Relaxed structures: P-62m Pt2Ge(10-10) on C2/m MgV2O6(001)

4 cells of Pt2Ge(10-10) on 6 of MgV2O6(001), with [1-21-6] along [1-50]; the film is strained by +4.3% and −3.2% in the plane and −0.3% along its normal. The learned potential PET-MAD placed the film on the substrate, for up to three pairs of terminations. DFT then relaxed up to 6 Å on each side of the interface, with the rest of the substrate held and the rest of the film rigid, and the same atoms of each slab alone.

The interface (24 Ge, 18 Mg, 108 O, 48 Pt and 36 V atoms), relaxed in r2SCAN+rVV10:
234
Lattice="8.672 4.6212 0 -3.4688 9.2424 0 0 0 43.2" pbc="T T F"
O 1.735 1.05 6.771
O 0.001 5.671 6.771
O 3.47 5.671 6.771
O 6.939 5.671 6.771
O 1.735 10.292 6.771
O 5.204 10.292 6.771
V 0.003 1.285 7.418
V -1.731 5.907 7.418
V 1.738 5.907 7.418
V 5.206 5.907 7.418
V 0.003 10.528 7.418
V 3.472 10.528 7.418
O 0.004 2.837 7.896
O 3.473 2.837 7.896
O -1.73 7.458 7.896
O 1.739 7.458 7.896
O 5.208 7.458 7.896
O 3.473 12.08 7.896
O 0.003 0.369 8.818
O -1.731 4.99 8.818
O 1.738 4.99 8.818
O 5.206 4.99 8.818
O 0.003 9.611 8.818
O 3.472 9.611 8.818
Mg -0.003 3.938 9.581
Mg 3.466 3.938 9.581
Mg 6.934 3.938 9.581
Mg -1.738 8.56 9.581
Mg 1.731 8.56 9.581
Mg 5.2 8.56 9.581
O 1.736 2.803 10.285
O 5.204 2.803 10.285
O 0.001 7.424 10.285
O 3.47 7.424 10.285
O 6.939 7.424 10.285
O 5.204 12.045 10.285
O 0.001 4.976 11.323
O 3.47 4.976 11.323
O 6.939 4.976 11.323
O -1.733 9.597 11.323
O 1.736 9.597 11.323
O 5.205 9.597 11.323
V 1.736 1.974 11.729
V 0.002 6.595 11.729
V 3.47 6.595 11.729
V 6.939 6.595 11.729
V 1.736 11.216 11.729
V 5.205 11.216 11.729
O 0 2.224 12.274
O 3.469 2.224 12.274
O -1.734 6.846 12.274
O 1.734 6.846 12.274
O 5.203 6.846 12.274
O 3.469 11.467 12.274
O 1.734 3.664 13.023
O 5.203 3.664 13.023
O 0 8.285 13.023
O 3.469 8.285 13.023
O 6.938 8.285 13.023
O 5.203 12.906 13.023
V 0 3.927 13.556
V 3.469 3.927 13.556
V 6.938 3.927 13.556
V -1.734 8.548 13.556
V 1.734 8.548 13.556
V 5.203 8.548 13.556
O 1.734 0.936 13.953
O 0 5.557 13.953
O 3.469 5.557 13.953
O 6.938 5.557 13.953
O 1.734 10.178 13.953
O 5.203 10.178 13.953
O 0 3.097 15.014
O 3.469 3.097 15.014
O -1.734 7.718 15.014
O 1.734 7.718 15.014
O 5.203 7.718 15.014
O 3.469 12.339 15.014
Mg 1.734 1.963 15.687
Mg 0 6.584 15.687
Mg 3.469 6.584 15.687
Mg 6.938 6.584 15.687
Mg 1.734 11.205 15.687
Mg 5.203 11.205 15.687
O 0 0.829 16.361
O -1.734 5.45 16.361
O 1.734 5.45 16.361
O 5.203 5.45 16.361
O 0 10.071 16.361
O 3.469 10.071 16.361
O 1.734 2.989 17.422
O 5.203 2.989 17.422
O 0 7.611 17.422
O 3.469 7.611 17.422
O 6.938 7.611 17.422
O 5.203 12.232 17.422
V -1.734 4.62 17.818
V 1.734 4.62 17.818
V 5.203 4.62 17.818
V -3.469 9.241 17.818
V 0 9.241 17.818
V 3.469 9.241 17.818
O 0 4.883 18.352
O 3.469 4.883 18.352
O 6.938 4.883 18.352
O -1.734 9.504 18.352
O 1.734 9.504 18.352
O 5.203 9.504 18.352
O 0 1.701 19.101
O -1.734 6.322 19.101
O 1.734 6.322 19.101
O 5.203 6.322 19.101
O 0 10.943 19.101
O 3.469 10.943 19.101
V 0.005 6.584 19.646
V 3.473 6.566 19.644
V 6.939 6.594 19.645
V 1.727 11.196 19.636
V 5.206 11.193 19.626
V 1.73 1.953 19.654
O 5.179 3.581 20.017
O 3.475 8.19 20.04
O 5.22 12.819 20.007
O 1.73 3.564 20.091
O 0.001 8.199 20.063
O 6.942 8.211 20.058
O 1.746 1.097 21.087
O 3.457 5.726 21.088
O 6.935 5.745 21.073
O -0.003 5.76 21.1
O 1.726 10.396 21.098
O 5.223 10.391 21.096
Mg 5.182 4.577 21.739
Mg -3.438 9.161 21.736
Mg 1.694 4.62 21.834
Mg -1.736 4.675 21.81
Mg 0.018 9.238 21.818
Mg 3.516 9.227 21.754
O 3.433 12.723 22.399
O 5.285 8.132 22.478
O 1.805 8.215 22.505
O -0.113 3.571 22.565
O 3.348 3.558 22.689
O -1.669 8.197 22.653
O -0.06 1.017 23.362
O 5.197 5.597 23.422
O 1.702 5.732 23.529
O 3.565 10.259 23.477
O -1.657 5.74 23.629
O -0.04 10.307 23.558
V 5.204 7.169 23.849
V 3.473 11.848 23.828
V -0.121 2.544 23.891
V 1.834 7.312 23.921
V 3.42 2.602 24.067
V -1.633 7.3 24.085
O 5.228 2.872 24.468
O 3.602 7.479 24.51
O 5.16 12.293 24.47
O 1.549 2.845 24.611
O 0.153 7.708 24.598
O 6.869 7.333 24.666
Ge 4.867 13.069 26.272
Pt 7.644 6.161 26.438
Pt 1.227 8.408 26.381
Pt 2.608 12.124 26.425
Ge 1.107 2.899 26.559
Ge 3.298 9.763 26.559
Pt -0.174 4.952 26.821
Ge 1.973 6.006 26.772
Pt 4.176 5 26.857
Pt 3.382 2.183 26.983
Pt -1.75 7.427 26.97
Pt 5.594 9.088 27.051
Ge 5.58 6.767 27.925
Pt 3.246 7.683 28.186
Ge -0.454 9.196 28.215
Pt 0.732 0.903 28.324
Pt 4.49 11.296 28.463
Pt 6.506 4.536 28.625
Pt 1.831 10.149 28.654
Pt -1.003 3.259 28.755
Ge 3.973 3.654 28.84
Ge -1.809 5.711 28.793
Pt 0.476 6.886 28.766
Pt 1.686 4.462 29.621
Pt 2.816 1.829 30.047
Pt 4.306 5.791 30.048
Pt -1.978 7.945 30.084
Pt 5.281 8.803 30.09
Ge 0.504 2.438 30.517
Ge 2.135 6.764 30.548
Ge 3.323 10.082 30.538
Ge 4.402 13.123 30.498
Pt 5.34 2.995 30.848
Pt 6.814 6.392 30.949
Pt 0.665 8.753 30.948
Pt -0.716 5.29 30.992
Pt 2.554 4.114 32.168
Pt 3.854 7.58 32.168
Pt -2.216 9.89 32.168
Pt 5.155 11.045 32.168
Ge 5.052 5.04 32.346
Ge -1.018 7.351 32.346
Ge 6.353 8.506 32.346
Ge 0.283 10.817 32.346
Pt -0.098 3.168 32.836
Pt 7.274 4.324 32.836
Pt 1.203 6.634 32.836
Pt 2.504 10.1 32.836
Pt 2.504 2.188 34.252
Pt 3.805 5.654 34.252
Pt -2.266 7.965 34.252
Pt 5.106 9.12 34.252
Ge 0.116 1.111 34.411
Ge 1.417 4.577 34.411
Ge 2.718 8.043 34.411
Ge 4.019 11.509 34.411
Pt 5.191 3.15 34.786
Pt -0.88 5.46 34.786
Pt 6.491 6.616 34.786
Pt 0.421 8.926 34.786
Pt 0.187 3.07 36.002
Pt 7.558 4.225 36.002
Pt 1.488 6.536 36.002
Pt 2.789 10.002 36.002
Pt 2.917 4.009 36.35
Ge 5.209 5.12 36.412
Ge -0.861 7.431 36.412
Pt 4.218 7.475 36.35
Ge 6.51 8.586 36.412
Pt -1.853 9.786 36.35
Ge 0.439 10.897 36.412
Pt 5.518 10.941 36.35

The strained slab of P-62m Pt2Ge(10-10) alone (24 Ge and 48 Pt atoms), relaxed in r2SCAN+rVV10:
72
Lattice="8.672 4.6212 0 -3.4688 9.2424 0 0 0 23.04" pbc="T T F"
Ge 0.625 2.738 6.598
Ge 1.926 6.204 6.599
Ge 3.227 9.67 6.598
Ge 4.527 13.136 6.599
Pt -0.318 5.056 6.687
Pt 7.053 6.212 6.687
Pt 0.982 8.522 6.687
Pt 2.283 11.988 6.687
Pt 2.932 1.821 7.026
Pt 4.232 5.287 7.026
Pt -1.838 7.597 7.026
Pt 5.533 8.752 7.026
Pt 0.59 0.773 8.312
Pt 1.89 4.239 8.312
Pt 3.191 7.705 8.312
Pt 4.492 11.171 8.312
Ge 4.223 3.304 8.567
Ge -1.848 5.615 8.567
Ge 5.524 6.77 8.567
Ge -0.547 9.081 8.567
Pt -0.813 3.226 8.85
Pt 6.558 4.381 8.85
Pt 0.488 6.692 8.85
Pt 1.789 10.158 8.85
Pt 2.627 1.926 10.101
Pt 3.928 5.392 10.101
Pt -2.143 7.703 10.101
Pt 5.229 8.858 10.101
Ge 0.853 3.509 10.549
Ge 8.224 4.664 10.549
Ge 2.154 6.975 10.549
Ge 3.455 10.441 10.549
Pt 5.253 2.975 10.944
Pt -0.818 5.286 10.944
Pt 6.554 6.441 10.944
Pt 0.483 8.752 10.944
Pt 2.546 4.082 12.188
Pt 3.847 7.548 12.188
Pt -2.223 9.859 12.188
Pt 5.148 11.014 12.188
Ge 5.045 5.009 12.366
Ge -1.025 7.32 12.366
Ge 6.346 8.475 12.366
Ge 0.276 10.785 12.366
Pt -0.105 3.137 12.856
Pt 7.266 4.292 12.856
Pt 1.196 6.603 12.856
Pt 2.497 10.069 12.856
Pt 2.497 2.157 14.272
Pt 3.798 5.623 14.272
Pt -2.273 7.933 14.272
Pt 5.098 9.088 14.272
Ge 0.109 1.08 14.431
Ge 1.41 4.546 14.431
Ge 2.711 8.012 14.431
Ge 4.012 11.477 14.431
Pt 5.183 3.118 14.806
Pt -0.887 5.429 14.806
Pt 6.484 6.584 14.806
Pt 0.414 8.895 14.806
Pt 0.18 3.039 16.021
Pt 7.551 4.194 16.021
Pt 1.48 6.504 16.021
Pt 2.781 9.97 16.021
Pt 2.91 3.978 16.37
Ge 5.202 5.089 16.432
Ge -0.869 7.4 16.432
Pt 4.21 7.444 16.37
Ge 6.502 8.555 16.432
Pt -1.86 9.754 16.37
Ge 0.432 10.866 16.432
Pt 5.511 10.91 16.37
